Relaxed surfaces of RhIr2S4 (C2/m)

Miller indices refer to the conventional cell with roughly a = 10.4 Å, b = 10.8 Å, c = 6.3 Å, beta = 108.2°. A slab's termination, or an adsorbate's site, needn't be the most stable one. Unless it was free, the lattice is the bulk crystal's, which may come from another functional.

A (100) slab (12 Ir, 6 Rh and 24 S atoms), relaxed in r2SCAN+rVV10:
42
Lattice="6.2619 0 0 0 10.7695 0 0 0 22.2999" pbc="T T F"
S 5.872 2.243 7.058
S 5.872 8.526 7.058
Ir 5.867 0 7.435
S 2.684 3.555 7.382
S 5.812 5.385 7.405
S 2.684 7.214 7.382
Ir 1.736 1.38 7.49
Ir 1.736 9.39 7.49
S 3.539 0 7.877
Rh 4.763 3.621 8.626
Rh 4.763 7.149 8.626
Rh 1.58 5.385 8.664
S 6.174 0 9.691
S 3.684 5.385 9.739
S 0.491 3.649 9.904
S 0.491 7.12 9.904
Ir 1.511 1.538 10.1
Ir 1.511 9.231 10.1
Ir 3.985 0 10.245
S 3.677 2.253 10.165
S 3.677 8.516 10.165
S 4.224 3.131 12.135
Ir 3.917 5.385 12.055
S 4.224 7.638 12.135
Ir 0.128 3.847 12.2
Ir 0.128 6.923 12.2
S 1.148 1.735 12.396
S 1.148 9.034 12.396
S 4.217 0 12.561
S 1.728 5.385 12.609
Rh 0.06 0 13.636
Rh 3.138 1.764 13.674
Rh 3.138 9.005 13.674
S 4.362 5.385 14.423
Ir 6.166 4.005 14.81
Ir 6.166 6.764 14.81
S 2.089 0 14.895
S 5.217 1.829 14.918
Ir 2.034 5.385 14.865
S 5.217 8.94 14.918
S 2.029 3.141 15.242
S 2.029 7.628 15.242

A (100) slab with H added as an adsorbate (1 H, 12 Ir, 6 Rh and 24 S atoms), relaxed in r2SCAN+rVV10 with the first 21 atoms held:
43
Lattice="6.2619 0 0 0 10.7695 0 0 0 22.2999" pbc="T T F"
S 5.872 2.243 5.808
S 5.872 8.526 5.808
S 2.684 3.555 6.132
S 2.684 7.214 6.132
Ir 5.867 0 6.185
Ir 1.736 1.38 6.24
S 5.812 5.385 6.155
Ir 1.736 9.39 6.24
S 3.539 0 6.627
Rh 4.763 3.621 7.376
Rh 1.58 5.385 7.414
Rh 4.763 7.149 7.376
S 6.174 0 8.441
S 3.684 5.385 8.489
S 0.491 3.649 8.654
S 0.491 7.12 8.654
Ir 1.511 1.538 8.85
Ir 1.511 9.231 8.85
S 3.677 2.253 8.915
S 3.677 8.516 8.915
Ir 3.985 0 8.995
Ir 3.913 5.387 10.812
S 4.215 3.135 10.882
S 4.227 7.638 10.888
Ir 0.121 3.845 10.967
Ir 0.123 6.923 10.954
S 1.147 1.733 11.138
S 1.147 9.027 11.145
S 4.208 10.754 11.294
S 1.722 5.385 11.361
Rh 3.105 1.751 12.414
Rh 3.141 8.999 12.412
Rh 0.051 10.728 12.364
S 4.374 5.412 13.187
S 5.213 1.828 13.602
Ir 6.185 4.054 13.607
Ir 2.052 5.399 13.619
Ir 6.173 6.783 13.571
S 2.074 10.756 13.635
S 5.215 8.964 13.7
S 2.031 3.15 14.004
S 2.037 7.638 13.989
H 5.011 1.411 14.873

A (100) slab with H added as an adsorbate (1 H, 12 Ir, 6 Rh and 24 S atoms), relaxed in r2SCAN+rVV10 with the first 21 atoms held:
43
Lattice="6.2619 0 0 0 10.7695 0 0 0 22.2999" pbc="T T F"
S 5.872 2.243 5.808
S 5.872 8.526 5.808
S 2.684 3.555 6.132
S 2.684 7.214 6.132
Ir 5.867 0 6.185
Ir 1.736 1.38 6.24
S 5.812 5.385 6.155
Ir 1.736 9.39 6.24
S 3.539 0 6.627
Rh 4.763 3.621 7.376
Rh 1.58 5.385 7.414
Rh 4.763 7.149 7.376
S 6.174 0 8.441
S 3.684 5.385 8.489
S 0.491 3.649 8.654
S 0.491 7.12 8.654
Ir 1.511 1.538 8.85
Ir 1.511 9.231 8.85
S 3.677 2.253 8.915
S 3.677 8.516 8.915
Ir 3.985 0 8.995
Ir 3.916 5.385 10.798
S 4.226 3.13 10.882
S 4.226 7.639 10.882
Ir 0.125 3.847 10.958
Ir 0.125 6.923 10.958
S 1.147 1.737 11.143
S 1.147 9.032 11.143
S 4.21 0 11.302
S 1.719 5.385 11.347
Rh 0.056 0 12.373
Rh 3.138 1.768 12.415
Rh 3.138 9.001 12.415
S 4.353 5.385 13.147
S 2.082 0 13.64
Ir 6.138 3.916 13.625
Ir 2.063 5.385 13.599
Ir 6.138 6.853 13.625
S 5.215 1.8 13.67
S 5.215 8.97 13.67
S 2.052 3.126 14.007
S 2.052 7.643 14.007
H 0.343 5.384 14.543

A (100) slab with S added as an adsorbate (12 Ir, 6 Rh and 25 S atoms), relaxed in r2SCAN+rVV10 with the first 21 atoms held:
43
Lattice="6.2619 0 0 0 10.7695 0 0 0 22.2999" pbc="T T F"
S 5.872 2.243 5.808
S 5.872 8.526 5.808
S 2.684 3.555 6.132
S 2.684 7.214 6.132
Ir 5.867 0 6.185
Ir 1.736 1.38 6.24
S 5.812 5.385 6.155
Ir 1.736 9.39 6.24
S 3.539 0 6.627
Rh 4.763 3.621 7.376
Rh 1.58 5.385 7.414
Rh 4.763 7.149 7.376
S 6.174 0 8.441
S 3.684 5.385 8.489
S 0.491 3.649 8.654
S 0.491 7.12 8.654
Ir 1.511 1.538 8.85
Ir 1.511 9.231 8.85
S 3.677 2.253 8.915
S 3.677 8.516 8.915
Ir 3.985 0 8.995
Ir 3.905 5.385 10.818
S 4.213 3.129 10.885
S 4.213 7.641 10.885
Ir 0.123 3.838 10.987
Ir 0.123 6.931 10.987
S 1.151 1.74 11.125
S 1.151 9.03 11.125
S 4.231 0 11.279
S 1.706 5.384 11.374
Rh 0.075 0 12.38
Rh 3.127 1.736 12.399
Rh 3.127 9.033 12.399
S 4.433 5.384 13.194
S 2.082 0 13.637
S 5.17 1.73 13.611
Ir 2.136 5.384 13.633
S 5.17 9.038 13.61
Ir 6.141 3.704 13.657
Ir 6.14 7.064 13.657
S 2.077 3.077 13.992
S 2.077 7.692 13.991
S 0.413 5.384 15.156

A (100) slab (12 Ir, 6 Rh and 24 S atoms), relaxed in HSE06+D4 with the first 21 atoms held:
42
Lattice="6.2619 0 0 0 10.7695 0 0 0 22.2999" pbc="T T F"
S 5.872 2.243 5.808
S 5.872 8.526 5.808
S 2.684 3.555 6.132
S 2.684 7.214 6.132
Ir 5.867 0 6.185
Ir 1.736 1.38 6.24
S 5.812 5.385 6.155
Ir 1.736 9.39 6.24
S 3.539 0 6.627
Rh 4.763 3.621 7.376
Rh 1.58 5.385 7.414
Rh 4.763 7.149 7.376
S 6.174 0 8.441
S 3.684 5.385 8.489
S 0.491 3.649 8.654
S 0.491 7.12 8.654
Ir 1.511 1.538 8.85
Ir 1.511 9.231 8.85
S 3.677 2.253 8.915
S 3.677 8.516 8.915
Ir 3.985 0 8.995
S 4.219 3.13 10.831
Ir 3.918 5.385 10.772
S 4.219 7.64 10.831
Ir 0.12 3.855 10.913
Ir 0.12 6.915 10.913
S 1.135 1.742 11.116
S 1.135 9.027 11.116
S 4.208 0 11.285
S 1.72 5.385 11.319
Rh 0.049 0 12.324
Rh 3.127 1.758 12.36
Rh 3.127 9.011 12.36
S 4.346 5.385 13.104
S 2.083 0 13.546
Ir 6.154 4.026 13.499
Ir 2.027 5.385 13.548
Ir 6.154 6.744 13.499
S 5.21 1.841 13.564
S 5.21 8.928 13.564
S 2.003 3.148 13.899
S 2.003 7.622 13.899

A (100) slab with H added as an adsorbate (1 H, 12 Ir, 6 Rh and 24 S atoms), relaxed in HSE06+D4 with the first 21 atoms held:
43
Lattice="6.2619 0 0 0 10.7695 0 0 0 22.2999" pbc="T T F"
S 5.872 2.243 5.808
S 5.872 8.526 5.808
S 2.684 3.555 6.132
S 2.684 7.214 6.132
Ir 5.867 0 6.185
Ir 1.736 1.38 6.24
S 5.812 5.385 6.155
Ir 1.736 9.39 6.24
S 3.539 0 6.627
Rh 4.763 3.621 7.376
Rh 1.58 5.385 7.414
Rh 4.763 7.149 7.376
S 6.174 0 8.441
S 3.684 5.385 8.489
S 0.491 3.649 8.654
S 0.491 7.12 8.654
Ir 1.511 1.538 8.85
Ir 1.511 9.231 8.85
S 3.677 2.253 8.915
S 3.677 8.516 8.915
Ir 3.985 0 8.995
S 4.206 3.134 10.829
Ir 3.912 5.387 10.78
S 4.218 7.64 10.837
Ir 0.111 3.853 10.929
Ir 0.111 6.916 10.918
S 1.132 1.736 11.109
S 1.128 9.021 11.114
S 1.711 5.386 11.322
S 4.191 10.753 11.268
Rh 3.124 9.006 12.349
Rh 0.034 10.728 12.306
Rh 3.092 1.742 12.353
S 4.357 5.415 13.12
S 5.196 1.828 13.51
Ir 6.166 4.06 13.543
Ir 2.035 5.396 13.548
Ir 6.159 6.77 13.513
S 2.061 10.754 13.543
S 5.195 8.97 13.606
S 2.004 3.154 13.911
S 2.008 7.632 13.899
H 4.999 1.415 14.778

A (100) slab with S added as an adsorbate (12 Ir, 6 Rh and 25 S atoms), relaxed in HSE06+D4 with the first 21 atoms held:
43
Lattice="6.2619 0 0 0 10.7695 0 0 0 22.2999" pbc="T T F"
S 5.872 2.243 5.808
S 5.872 8.526 5.808
S 2.684 3.555 6.132
S 2.684 7.214 6.132
Ir 5.867 0 6.185
Ir 1.736 1.38 6.24
S 5.812 5.385 6.155
Ir 1.736 9.39 6.24
S 3.539 0 6.627
Rh 4.763 3.621 7.376
Rh 1.58 5.385 7.414
Rh 4.763 7.149 7.376
S 6.174 0 8.441
S 3.684 5.385 8.489
S 0.491 3.649 8.654
S 0.491 7.12 8.654
Ir 1.511 1.538 8.85
Ir 1.511 9.231 8.85
S 3.677 2.253 8.915
S 3.677 8.516 8.915
Ir 3.985 0 8.995
S 4.183 3.119 10.837
S 4.183 7.651 10.837
Ir 0.079 3.832 10.931
Ir 3.83 5.385 10.872
Ir 0.079 6.937 10.931
S 1.156 1.744 11.092
S 1.156 9.025 11.092
S 4.256 0 11.247
S 1.621 5.384 11.238
Rh 0.096 0 12.315
Rh 3.147 1.725 12.327
Rh 3.147 9.044 12.327
S 4.552 5.384 13.187
Ir 2.269 5.384 13.391
S 5.227 1.764 13.496
S 5.227 9.005 13.496
S 2.104 0 13.55
Ir 6.208 3.735 13.591
Ir 6.208 7.034 13.591
S 2.141 3.089 13.857
S 2.14 7.68 13.857
S 0.679 5.384 15.014
